Relaxed structures: I41/amd Mo2N(001) on R-3m Y2C(0001)

3 cells of Mo2N(001) on 5 of Y2C(0001), with [110] along [10-10]; the film is strained by +3.9% and +0.0% in the plane and −1.7% along its normal. The learned potential PET-MAD placed the film on the substrate, for up to three pairs of terminations. DFT then relaxed up to 6 Å on each side of the interface, with the rest of the substrate held and the rest of the film rigid, and the same atoms of each slab alone.

The strained slab of I41/amd Mo2N(001) alone (36 Mo and 18 N atoms), relaxed in r2SCAN+rVV10:
54
Lattice="0 6.253 0 -9.0255 -3.1265 0 0 0 24" pbc="T T F"
N -6.146 -1.032 6.923
N -3.137 2.094 6.923
N -0.129 5.221 6.923
Mo -7.657 0.524 7.175
Mo -1.639 0.524 7.175
Mo -4.648 3.651 7.175
Mo -7.64 -2.605 7.292
Mo -4.631 0.522 7.292
Mo -1.623 3.648 7.292
Mo -3.133 -1.043 8.9
Mo -6.141 2.083 8.9
Mo -0.124 2.083 8.9
Mo -6.126 -1.037 9.051
Mo -3.118 2.089 9.051
Mo -0.109 5.216 9.051
N -7.635 0.525 9.158
N -1.618 0.525 9.158
N -4.627 3.651 9.158
Mo -7.637 -2.601 10.89
Mo -4.629 0.525 10.89
Mo -1.62 3.652 10.89
N -3.124 -1.043 11.013
N -6.133 2.084 11.013
N -0.116 2.084 11.013
Mo -7.638 0.507 11.221
Mo -1.621 0.508 11.221
Mo -4.629 3.634 11.221
Mo -6.137 -1.044 12.788
Mo -3.129 2.083 12.788
Mo -0.12 5.209 12.788
N -4.591 0.469 12.966
N -7.6 3.595 12.966
N -1.583 3.596 12.966
Mo -3.102 -1.071 13.09
Mo -6.111 2.056 13.09
Mo -0.094 2.056 13.09
N -6.095 -1.097 14.835
N -3.087 2.03 14.835
N -0.078 5.156 14.835
Mo -7.634 0.501 14.925
Mo -1.617 0.501 14.925
Mo -4.626 3.628 14.925
Mo -7.644 -2.606 15.063
Mo -4.636 0.521 15.063
Mo -1.627 3.648 15.063
Mo -6.065 2.016 16.725
Mo -0.048 2.016 16.725
Mo -3.056 5.142 16.725
Mo -6.181 -0.988 16.799
Mo -3.172 2.138 16.799
Mo -0.164 5.265 16.799
N -7.682 0.564 17.059
N -1.665 0.564 17.059
N -4.674 3.69 17.059
